Relaxed surfaces of TiSn2O4 (P42/mbc)

Miller indices refer to the conventional cell with roughly a = 8.5 Å, c = 5.9 Å. A slab's termination, or an adsorbate's site, needn't be the most stable one. Unless it was free, the lattice is the bulk crystal's, which may come from another functional.

A (001) slab (32 O, 16 Sn and 8 Ti atoms), relaxed in r2SCAN+rVV10:
56
Lattice="8.4858 0 0 0 8.4858 0 0 0 26.4995" pbc="T T F"
O 1.218 3.038 7.089
O 7.267 5.448 7.089
Ti 0 4.243 7.67
Sn 1.396 1.498 8.512
Sn 7.089 6.988 8.512
O 7.554 3.244 8.922
O 0.932 5.241 8.922
O 3.525 1.288 8.961
Sn 5.345 2.854 8.996
Sn 3.141 5.632 8.996
O 4.96 7.198 8.961
Ti 4.243 0 10.073
O 1.311 2.789 10.249
O 7.175 5.697 10.249
O 5.748 1.319 10.26
O 2.738 7.167 10.26
Ti 0 4.243 10.468
Sn 2.813 2.926 11.687
Sn 5.672 5.56 11.687
O 3.199 0.817 11.776
Sn 7.153 1.239 11.828
O 7.442 3.412 11.803
O 1.044 5.073 11.803
Sn 1.332 7.247 11.828
O 5.287 7.668 11.776
Ti 4.243 0 13.102
O 5.614 1.425 13.248
O 2.872 7.06 13.248
O 1.425 2.872 13.252
O 7.06 5.614 13.252
Ti 0 4.243 13.398
O 3.412 1.044 14.696
Sn 1.239 1.332 14.672
O 7.668 3.199 14.724
O 0.817 5.287 14.724
Sn 7.247 7.153 14.672
O 5.073 7.442 14.696
Sn 5.56 2.813 14.812
Sn 2.926 5.672 14.812
Ti 4.243 0 16.031
O 1.319 2.738 16.239
O 7.167 5.748 16.239
O 5.697 1.311 16.251
O 2.789 7.175 16.251
Ti 0 4.243 16.427
Sn 2.854 3.141 17.504
O 7.198 3.525 17.538
O 1.288 4.96 17.538
Sn 5.632 5.345 17.504
O 3.244 0.932 17.578
O 5.241 7.554 17.578
Sn 6.988 1.396 17.988
Sn 1.498 7.089 17.988
Ti 4.243 0 18.83
O 5.448 1.218 19.41
O 3.038 7.267 19.41

A (001) slab (32 O, 16 Sn and 8 Ti atoms), relaxed in r2SCAN+rVV10 with the first 28 atoms held:
56
Lattice="8.4858 0 0 0 8.4858 0 0 0 25.0246" pbc="T T F"
Ti 4.243 0 10.3
O 5.633 1.39 10.3
O 1.39 2.853 10.3
Ti 0 4.243 10.3
O 7.096 5.633 10.3
O 2.853 7.096 10.3
O 3.22 0.828 11.775
Sn 7.115 1.245 11.775
Sn 2.872 2.998 11.775
O 7.463 3.415 11.775
O 1.023 5.071 11.775
Sn 5.614 5.488 11.775
Sn 1.371 7.241 11.775
O 5.266 7.658 11.775
Ti 4.243 0 13.25
O 5.633 1.39 13.25
O 1.39 2.853 13.25
Ti 0 4.243 13.25
O 7.096 5.633 13.25
O 2.853 7.096 13.25
O 3.415 1.023 14.725
Sn 1.245 1.371 14.725
Sn 5.488 2.872 14.725
O 7.658 3.22 14.725
O 0.828 5.266 14.725
Sn 2.998 5.614 14.725
Sn 7.241 7.115 14.725
O 5.071 7.463 14.725
O 5.488 1.231 7.048
O 1.245 3.012 7.048
O 7.241 5.474 7.048
O 2.998 7.254 7.048
Ti 4.243 0 7.513
Ti 0 4.243 7.513
Sn 1.164 1.557 8.581
Sn 5.407 2.686 8.581
Sn 3.079 5.8 8.581
Sn 7.322 6.929 8.581
O 3.422 1.045 8.818
O 7.665 3.198 8.818
O 0.821 5.288 8.818
O 5.064 7.441 8.818
O 5.645 1.429 16.246
O 1.402 2.814 16.246
O 7.084 5.672 16.246
O 2.841 7.057 16.246
Ti 4.243 0 16.329
Ti 0 4.243 16.329
O 3.109 0.888 17.499
O 7.352 3.355 17.499
O 1.134 5.131 17.499
O 5.377 7.598 17.499
Sn 7.149 1.352 17.595
Sn 2.906 2.891 17.595
Sn 5.579 5.594 17.595
Sn 1.336 7.134 17.595

A (001) slab (48 O, 24 Sn and 12 Ti atoms), relaxed in r2SCAN+rVV10 with the first 34 atoms held:
84
Lattice="8.4858 0 0 0 8.4858 0 0 0 32.3992" pbc="T T F"
Ti 4.243 0 13.25
O 5.633 1.39 13.25
O 1.39 2.853 13.25
Ti 0 4.243 13.25
O 7.096 5.633 13.25
O 2.853 7.096 13.25
O 3.415 1.023 14.725
Sn 1.245 1.371 14.725
Sn 5.488 2.872 14.725
O 7.658 3.22 14.725
O 0.828 5.266 14.725
Sn 2.998 5.614 14.725
Sn 7.241 7.115 14.725
O 5.071 7.463 14.725
Ti 4.243 0 16.2
O 5.633 1.39 16.2
O 1.39 2.853 16.2
Ti 0 4.243 16.2
O 7.096 5.633 16.2
O 2.853 7.096 16.2
O 3.22 0.828 17.675
Sn 7.115 1.245 17.675
Sn 2.872 2.998 17.675
O 7.463 3.415 17.675
O 1.023 5.071 17.675
Sn 5.614 5.488 17.675
Sn 1.371 7.241 17.675
O 5.266 7.658 17.675
Ti 4.243 0 19.149
O 5.633 1.39 19.149
O 1.39 2.853 19.149
Ti 0 4.243 19.149
O 7.096 5.633 19.149
O 2.853 7.096 19.149
O 1.23 3.027 7.081
O 7.256 5.459 7.081
Ti 0 4.243 7.633
Sn 1.404 1.506 8.52
Sn 7.082 6.979 8.52
O 7.582 3.262 8.911
O 0.903 5.224 8.911
O 3.547 1.316 9.013
Sn 5.227 2.795 8.993
Sn 3.259 5.691 8.993
O 4.939 7.17 9.013
Ti 4.243 0 10.189
O 5.758 1.307 10.265
O 1.32 2.781 10.258
O 7.166 5.704 10.258
O 2.728 7.178 10.265
Ti 0 4.243 10.379
Sn 2.815 2.896 11.704
Sn 5.671 5.59 11.704
O 3.212 0.806 11.796
Sn 7.155 1.217 11.829
O 7.449 3.418 11.799
O 1.037 5.068 11.799
Sn 1.331 7.269 11.829
O 5.274 7.68 11.796
O 3.418 1.037 20.6
Sn 1.217 1.331 20.571
O 7.68 3.212 20.604
O 0.806 5.274 20.604
Sn 7.269 7.155 20.571
O 5.068 7.449 20.6
Sn 5.59 2.815 20.695
Sn 2.896 5.671 20.695
Ti 4.243 0 22.021
O 5.704 1.32 22.141
O 1.307 2.728 22.134
O 7.178 5.758 22.134
O 2.781 7.166 22.141
Ti 0 4.243 22.21
Sn 2.795 3.259 23.406
O 7.17 3.547 23.386
O 1.316 4.939 23.386
Sn 5.691 5.227 23.406
O 3.262 0.903 23.489
O 5.224 7.582 23.489
Sn 6.979 1.404 23.879
Sn 1.506 7.082 23.879
Ti 4.243 0 24.767
O 5.459 1.23 25.318
O 3.027 7.256 25.318
